Relaxed surfaces of PbSn9O20 (Cmmm)

Miller indices refer to the conventional cell with roughly a = 6.7 Å, b = 6.7 Å, c = 16.1 Å. A slab's termination, or an adsorbate's site, needn't be the most stable one. Unless it was free, the lattice is the bulk crystal's, which may come from another functional.

A (100) slab (80 O, 4 Pb and 36 Sn atoms), relaxed in r2SCAN+rVV10:
120
Lattice="6.7338 0 0 0 16.098 0 0 0 27.1541" pbc="T T F"
O 0 0 7.1
O 0 3.266 7.1
O 0 6.45 7.133
O 0 9.648 7.133
O 0 12.832 7.1
Sn 0 1.645 8.235
Sn 0 14.453 8.235
Sn 0 4.852 8.301
Sn 0 8.049 8.298
Sn 0 11.246 8.301
O 2.092 1.719 8.35
O 4.641 1.719 8.35
O 2.114 4.867 8.412
O 4.62 4.867 8.412
O 2.115 8.049 8.419
O 4.619 8.049 8.419
O 2.114 11.231 8.412
O 4.62 11.231 8.412
O 2.092 14.379 8.35
O 4.641 14.379 8.35
Pb 3.367 0 8.597
Sn 3.367 3.276 8.696
Sn 3.367 6.457 8.706
Sn 3.367 9.641 8.706
Sn 3.367 12.822 8.696
O 0 0 9.634
O 0 3.241 9.73
O 0 12.857 9.73
O 0 6.452 9.751
O 0 9.646 9.751
O 3.367 0 10.702
O 3.367 3.252 10.678
O 3.367 6.449 10.691
O 3.367 9.649 10.691
O 3.367 12.846 10.678
Pb 0 0 11.732
Sn 0 3.265 11.761
Sn 0 6.454 11.771
Sn 0 9.644 11.771
Sn 0 12.833 11.761
O 1.342 1.7 11.871
O 5.392 1.7 11.871
O 1.32 4.857 11.872
O 5.414 4.857 11.872
O 1.32 8.049 11.881
O 5.414 8.049 11.881
O 1.32 11.241 11.872
O 5.414 11.241 11.872
O 1.342 14.398 11.871
O 5.392 14.398 11.871
Sn 3.367 1.636 12.02
Sn 3.367 4.843 12.031
Sn 3.367 8.049 12.032
Sn 3.367 11.255 12.031
Sn 3.367 14.462 12.02
O 3.367 0 13.253
O 3.367 3.245 13.299
O 3.367 6.447 13.299
O 3.367 9.651 13.299
O 3.367 12.853 13.299
O 0 0 13.901
O 0 3.245 13.856
O 0 6.447 13.855
O 0 9.651 13.855
O 0 12.853 13.856
Sn 0 1.636 15.134
Sn 0 4.843 15.123
Sn 0 8.049 15.122
Sn 0 11.255 15.123
Sn 0 14.462 15.134
O 2.025 1.7 15.283
O 4.709 1.7 15.283
O 2.047 4.857 15.282
O 4.687 4.857 15.282
O 2.047 8.049 15.273
O 4.687 8.049 15.273
O 2.047 11.241 15.282
O 4.687 11.241 15.282
O 2.025 14.398 15.283
O 4.709 14.398 15.283
Pb 3.367 0 15.422
Sn 3.367 3.265 15.393
Sn 3.367 6.454 15.383
Sn 3.367 9.644 15.383
Sn 3.367 12.833 15.393
O 0 0 16.453
O 0 3.252 16.476
O 0 6.449 16.463
O 0 9.649 16.463
O 0 12.846 16.476
O 3.367 3.241 17.425
O 3.367 6.452 17.403
O 3.367 9.646 17.403
O 3.367 12.857 17.425
O 3.367 0 17.52
Sn 0 6.457 18.448
Sn 0 9.641 18.448
Sn 0 3.276 18.458
Sn 0 12.822 18.458
Pb 0 0 18.557
O 1.253 4.867 18.743
O 5.481 4.867 18.743
O 1.252 8.049 18.735
O 5.482 8.049 18.735
O 1.253 11.231 18.743
O 5.481 11.231 18.743
O 1.275 1.719 18.804
O 5.459 1.719 18.804
O 1.275 14.379 18.804
O 5.459 14.379 18.804
Sn 3.367 1.645 18.919
Sn 3.367 4.852 18.853
Sn 3.367 8.049 18.856
Sn 3.367 11.246 18.853
Sn 3.367 14.453 18.919
O 3.367 6.45 20.021
O 3.367 9.648 20.021
O 3.367 0 20.054
O 3.367 3.266 20.054
O 3.367 12.832 20.054

A (010) slab (80 O, 4 Pb and 36 Sn atoms), relaxed in r2SCAN+rVV10:
120
Lattice="6.7413 0 0 0 16.098 0 0 0 27.1813" pbc="T T F"
O 0 1.739 7.045
O 0 14.359 7.045
O 0 4.859 7.153
O 0 8.049 7.151
O 0 11.239 7.153
Pb 0 0 8.139
Sn 0 3.269 8.329
Sn 0 6.455 8.32
Sn 0 9.643 8.32
Sn 0 12.829 8.329
O 2.159 0 8.427
O 4.583 0 8.427
O 2.121 3.24 8.414
O 4.621 3.24 8.414
O 2.12 6.448 8.427
O 4.621 6.448 8.427
O 2.12 9.65 8.427
O 4.621 9.65 8.427
O 2.121 12.858 8.414
O 4.621 12.858 8.414
Sn 3.371 1.633 8.71
Sn 3.371 4.844 8.704
Sn 3.371 8.049 8.708
Sn 3.371 11.254 8.704
Sn 3.371 14.465 8.71
O 0 1.69 9.732
O 0 14.408 9.732
O 0 4.865 9.77
O 0 8.049 9.769
O 0 11.233 9.77
O 3.371 1.687 10.686
O 3.371 4.86 10.691
O 3.371 8.049 10.695
O 3.371 11.237 10.691
O 3.371 14.411 10.686
Sn 0 1.653 11.739
Sn 0 14.445 11.739
Sn 0 4.852 11.791
Sn 0 8.049 11.79
Sn 0 11.246 11.791
O 1.262 0 11.876
O 5.48 0 11.876
O 1.323 3.254 11.872
O 5.419 3.254 11.872
O 1.321 6.451 11.896
O 5.42 6.451 11.896
O 1.321 9.647 11.896
O 5.42 9.647 11.896
O 1.323 12.843 11.872
O 5.419 12.843 11.872
Sn 3.371 3.263 12.031
Sn 3.371 6.453 12.037
Sn 3.371 9.645 12.037
Sn 3.371 12.835 12.031
Pb 3.371 0 12.103
O 3.371 4.855 13.307
O 3.371 8.049 13.307
O 3.371 11.243 13.307
O 3.371 1.715 13.362
O 3.371 14.383 13.362
O 0 1.715 13.819
O 0 14.383 13.819
O 0 4.855 13.875
O 0 8.049 13.874
O 0 11.243 13.875
Pb 0 0 15.078
Sn 0 6.453 15.145
Sn 0 9.645 15.145
Sn 0 3.263 15.151
Sn 0 12.835 15.151
O 2.109 0 15.305
O 4.633 0 15.305
O 2.048 3.254 15.31
O 4.693 3.254 15.31
O 2.05 6.451 15.286
O 4.692 6.451 15.286
O 2.05 9.647 15.286
O 4.692 9.647 15.286
O 2.048 12.843 15.31
O 4.693 12.843 15.31
Sn 3.371 1.653 15.442
Sn 3.371 4.852 15.391
Sn 3.371 8.049 15.392
Sn 3.371 11.246 15.391
Sn 3.371 14.445 15.442
O 0 1.687 16.495
O 0 4.86 16.491
O 0 8.049 16.486
O 0 11.237 16.491
O 0 14.411 16.495
O 3.371 1.69 17.449
O 3.371 4.865 17.411
O 3.371 8.049 17.412
O 3.371 11.233 17.411
O 3.371 14.408 17.449
Sn 0 1.633 18.471
Sn 0 4.844 18.477
Sn 0 8.049 18.473
Sn 0 11.254 18.477
Sn 0 14.465 18.471
O 1.212 0 18.754
O 5.529 0 18.754
O 1.25 3.24 18.767
O 5.491 3.24 18.767
O 1.251 6.448 18.755
O 5.491 6.448 18.755
O 1.251 9.65 18.755
O 5.491 9.65 18.755
O 1.25 12.858 18.767
O 5.491 12.858 18.767
Sn 3.371 3.269 18.852
Sn 3.371 6.455 18.861
Sn 3.371 9.643 18.861
Sn 3.371 12.829 18.852
Pb 3.371 0 19.043
O 3.371 4.859 20.028
O 3.371 8.049 20.03
O 3.371 11.239 20.028
O 3.371 1.739 20.137
O 3.371 14.359 20.137

A (110) slab (60 O, 3 Pb and 27 Sn atoms), relaxed in r2SCAN+rVV10 with the first 39 atoms held:
90
Lattice="4.7642 0 0 0 16.098 0 0 0 28.1982" pbc="T T F"
O 3.839 4.864 11.445
O 3.839 8.049 11.444
O 3.839 11.234 11.445
O 3.824 1.703 11.46
O 3.824 14.395 11.46
O 1.5 0 12.017
O 1.457 3.258 11.974
O 1.458 6.453 11.975
O 1.458 9.645 11.975
O 1.457 12.84 11.974
Sn 2.385 1.655 12.901
Sn 2.385 4.855 12.901
Sn 2.385 8.049 12.901
Sn 2.385 11.243 12.901
Sn 2.385 14.443 12.901
O 3.269 0 13.784
O 3.312 3.258 13.827
O 3.311 6.453 13.826
O 3.311 9.645 13.826
O 3.312 12.84 13.827
O 0.945 1.703 14.342
O 0.945 14.395 14.342
O 0.93 4.864 14.357
O 0.93 8.049 14.357
O 0.93 11.234 14.357
Pb 0.005 0 15.283
Sn 0.005 3.273 15.283
Sn 0.005 6.456 15.283
Sn 0.005 9.642 15.283
Sn 0.005 12.825 15.283
O 3.829 1.703 16.224
O 3.844 4.864 16.209
O 3.845 8.049 16.209
O 3.844 11.234 16.209
O 3.829 14.395 16.224
O 1.463 3.258 16.738
O 1.464 6.453 16.74
O 1.464 9.645 16.74
O 1.463 12.84 16.738
O 1.634 0 7.109
O 1.728 3.248 7.058
O 1.724 6.445 7.091
O 1.724 9.653 7.091
O 1.728 12.85 7.058
Sn 2.298 1.634 8.081
Sn 2.329 4.842 8.122
Sn 2.325 8.049 8.125
Sn 2.329 11.256 8.122
Sn 2.298 14.464 8.081
O 3.398 0 8.893
O 3.429 3.239 8.969
O 3.428 6.449 8.99
O 3.428 9.649 8.99
O 3.429 12.859 8.969
O 0.998 1.703 9.613
O 0.97 4.858 9.622
O 0.971 8.049 9.629
O 0.97 11.24 9.622
O 0.998 14.395 9.613
Pb 4.756 0 10.514
Sn 0.002 3.267 10.518
Sn 0.005 6.455 10.525
Sn 0.005 9.643 10.525
Sn 0.002 12.831 10.518
O 1.499 0 16.8
Sn 2.397 1.641 17.683
Sn 2.391 4.852 17.652
Sn 2.39 8.049 17.657
Sn 2.391 11.246 17.652
Sn 2.397 14.457 17.683
O 3.36 6.452 18.545
O 3.36 9.646 18.545
O 3.337 0 18.554
O 3.361 3.258 18.556
O 3.361 12.84 18.556
O 1.075 1.707 19.227
O 1.058 4.872 19.191
O 1.054 8.049 19.197
O 1.058 11.226 19.191
O 1.075 14.391 19.227
Sn 4.725 3.281 20.045
Sn 4.725 12.817 20.045
Sn 4.707 6.459 20.053
Sn 4.707 9.639 20.053
Pb 4.711 0 20.199
O 4.11 4.865 21.092
O 4.095 8.049 21.09
O 4.11 11.233 21.092
O 4.086 1.74 21.17
O 4.086 14.358 21.17

A (100) slab (120 O, 6 Pb and 54 Sn atoms), relaxed in r2SCAN+rVV10 with the first 60 atoms held:
180
Lattice="6.7338 0 0 0 16.098 0 0 0 33.8955" pbc="T T F"
O 0 0 14.012
O 0 3.258 13.951
O 0 6.453 13.953
O 0 9.645 13.953
O 0 12.84 13.951
Pb 3.367 0 15.262
Sn 0 1.655 15.262
O 2.037 1.703 15.262
O 4.697 1.703 15.262
Sn 3.367 3.273 15.262
Sn 0 4.855 15.262
O 2.058 4.864 15.262
O 4.676 4.864 15.262
Sn 3.367 6.456 15.262
Sn 0 8.049 15.262
O 2.058 8.049 15.262
O 4.675 8.049 15.262
Sn 3.367 9.642 15.262
Sn 0 11.243 15.262
O 2.058 11.234 15.262
O 4.676 11.234 15.262
Sn 3.367 12.825 15.262
Sn 0 14.443 15.262
O 2.037 14.395 15.262
O 4.697 14.395 15.262
O 0 0 16.513
O 0 3.258 16.573
O 0 6.453 16.572
O 0 9.645 16.572
O 0 12.84 16.573
O 3.367 3.258 17.322
O 3.367 6.453 17.324
O 3.367 9.645 17.324
O 3.367 12.84 17.322
O 3.367 0 17.383
Pb 0 0 18.633
O 1.33 1.703 18.633
Sn 3.367 1.655 18.633
O 5.403 1.703 18.633
Sn 0 3.273 18.633
O 1.309 4.864 18.633
Sn 3.367 4.855 18.633
O 5.425 4.864 18.633
Sn 0 6.456 18.633
O 1.308 8.049 18.633
Sn 3.367 8.049 18.633
O 5.425 8.049 18.633
Sn 0 9.642 18.633
O 1.309 11.234 18.633
Sn 3.367 11.243 18.633
O 5.425 11.234 18.633
Sn 0 12.825 18.633
O 1.33 14.395 18.633
Sn 3.367 14.443 18.633
O 5.403 14.395 18.633
O 3.367 0 19.883
O 3.367 3.258 19.944
O 3.367 6.453 19.942
O 3.367 9.645 19.942
O 3.367 12.84 19.944
O 0 0 7.177
O 0 3.264 7.168
O 0 6.451 7.196
O 0 9.647 7.196
O 0 12.834 7.168
Sn 0 1.645 8.313
O 2.093 1.722 8.326
O 4.641 1.722 8.326
O 2.093 14.376 8.326
O 4.641 14.376 8.326
Sn 0 14.453 8.313
Sn 0 4.854 8.365
O 2.115 4.869 8.387
O 4.619 4.869 8.387
Sn 0 8.049 8.365
O 2.116 8.049 8.398
O 4.618 8.049 8.398
Sn 0 11.244 8.365
O 2.115 11.229 8.387
O 4.619 11.229 8.387
Pb 3.367 0 8.527
Sn 3.367 3.279 8.64
Sn 3.367 12.819 8.64
Sn 3.367 6.458 8.656
Sn 3.367 9.64 8.656
O 0 0 9.718
O 0 3.245 9.797
O 0 6.452 9.818
O 0 9.646 9.818
O 0 12.853 9.797
O 3.367 0 10.632
O 3.367 3.258 10.621
O 3.367 6.45 10.641
O 3.367 9.648 10.641
O 3.367 12.84 10.621
Pb 0 0 11.837
Sn 0 3.268 11.848
Sn 0 12.829 11.848
Sn 3.367 1.639 11.931
O 1.344 1.705 11.898
O 5.389 1.705 11.898
O 1.322 4.86 11.903
O 5.412 4.86 11.903
Sn 0 6.455 11.858
O 1.323 8.049 11.911
O 5.411 8.049 11.911
Sn 0 9.643 11.858
O 1.322 11.238 11.903
O 5.412 11.238 11.903
O 1.344 14.393 11.898
O 5.389 14.393 11.898
Sn 3.367 14.459 11.931
Sn 3.367 4.845 11.965
Sn 3.367 8.049 11.965
Sn 3.367 11.253 11.965
O 3.367 0 13.152
O 3.367 3.244 13.22
O 3.367 6.449 13.227
O 3.367 9.649 13.227
O 3.367 12.854 13.22
O 0 0 20.743
O 0 3.244 20.675
O 0 6.449 20.669
O 0 9.649 20.669
O 0 12.854 20.675
Sn 0 4.845 21.93
Sn 0 8.049 21.931
Sn 0 11.253 21.93
Sn 0 1.639 21.964
O 2.022 1.705 21.998
O 4.711 1.705 21.998
Sn 3.367 3.268 22.048
O 2.045 4.86 21.993
O 4.689 4.86 21.993
Sn 3.367 6.455 22.038
O 2.044 8.049 21.984
O 4.689 8.049 21.984
Sn 3.367 9.643 22.038
O 2.045 11.238 21.993
O 4.689 11.238 21.993
Sn 3.367 12.829 22.048
O 2.022 14.393 21.998
O 4.711 14.393 21.998
Sn 0 14.459 21.964
Pb 3.367 0 22.058
O 0 0 23.264
O 0 3.258 23.274
O 0 6.45 23.254
O 0 9.648 23.254
O 0 12.84 23.274
O 3.367 3.245 24.099
O 3.367 6.452 24.078
O 3.367 9.646 24.078
O 3.367 12.853 24.099
O 3.367 0 24.177
Sn 0 6.458 25.239
Sn 0 9.64 25.239
Sn 0 3.279 25.256
Sn 0 12.819 25.256
Pb 0 0 25.369
O 1.252 4.869 25.508
Sn 3.367 4.854 25.531
O 5.482 4.869 25.508
O 1.251 8.049 25.497
Sn 3.367 8.049 25.53
O 5.483 8.049 25.497
O 1.252 11.229 25.508
Sn 3.367 11.244 25.531
O 5.482 11.229 25.508
Sn 3.367 1.645 25.582
O 1.274 1.722 25.569
O 5.46 1.722 25.569
O 1.274 14.376 25.569
O 5.46 14.376 25.569
Sn 3.367 14.453 25.582
O 3.367 0 26.718
O 3.367 3.264 26.727
O 3.367 6.451 26.699
O 3.367 9.647 26.699
O 3.367 12.834 26.727
